Crystal record: CdAs2S4 (R-3m)

This crystal was derived from CaBi2S4 (R-3m; itself a constructed crystal) by replacing Ca by Cd, then replacing Bi by As.

Method
We optimised the atoms and lattice with plane-wave HSE06+D3 in VASP, keeping the symmetry. For comparison we relaxed it with r2SCAN+D3(BJ) (VASP) and the machine-learned potential PET-MAD-S 1.6+D3(BJ).

Computing times, on virtual CPUs of a shared Intel Xeon server
Method | k-points | One run
HSE06+D3 (VASP) | 4×4×4 | 5.7 min on 8 CPUs
r2SCAN+D3(BJ) (VASP) | 7×7×7 | 2.6 min on 1 CPU
rSCAN (VASP) | 7×7×7 | 5.8 min on 1 CPU
SCAN0 (VASP) | 4×4×4 | 6 min on 6 CPUs
PET-MAD-S 1.6+D3(BJ) | n/a | under 1 s on 1 CPU
One run is the wall time to compute the 7-atom cell from scratch, at fixed geometry with those k-points, plus any analysis of its bands, orbitals and charges, which differs between methods. Semilocal runs correct the energies, forces and stresses of HSE06+D3 (VASP) for a coarse k-mesh, and a single run's time leaves them out.

The formation energy's elemental references include the S8 molecule. HSE06+D3 (VASP): In tests on layered crystals, this functional mostly had a layer's own lattice within 1%, but put the layers 2 to 3% too far apart. The HSE06+D3 k-mesh is coarse, which can put its gap about 0.05 eV off.

Properties
Band gap (eV): HSE06+D3 gives 1.31, r2SCAN+D3(BJ) gives 0.95
Formation energy (eV/atom): r2SCAN+D3(BJ) gives −0.293, PET-MAD-S 1.6+D3(BJ) gives −0.331
Volume per atom (Å³): HSE06+D3 gives 20.31, r2SCAN+D3(BJ) gives 20.24, PET-MAD-S 1.6+D3(BJ) gives 20.28
Bulk modulus (GPa): PET-MAD-S 1.6+D3(BJ) gives 44

In HSE06+D3 the gap is indirect; the conduction edge is mainly As p and S s. SCAN0 typically makes a semiconductor's gap 0.7 eV too wide. The hybrid SCAN0 in the program VASP disagrees on the band gap, giving 2.16 eV.

Stability
At 0 K, PET-MAD-S 1.6+D3(BJ) finds it unstable, with imaginary vibration in a supercell of 28 atoms (down to 59i cm⁻¹).

Structure
The crystal is trigonal (R-3m). Its primitive cell in POSCAR format:
CdAs2S4
1.0
-3.1872 -1.8401 0
3.1872 -1.8401 0
1.0624 1.8401 12.1229
S Cd As
4 1 2
Direct
0.2491 0.1246 0.3737
0.7509 0.8754 0.6263
0.5778 0.2889 0.8667
0.4222 0.7111 0.1333
0 0 0
0.8462 0.4231 0.2692
0.1538 0.5769 0.7308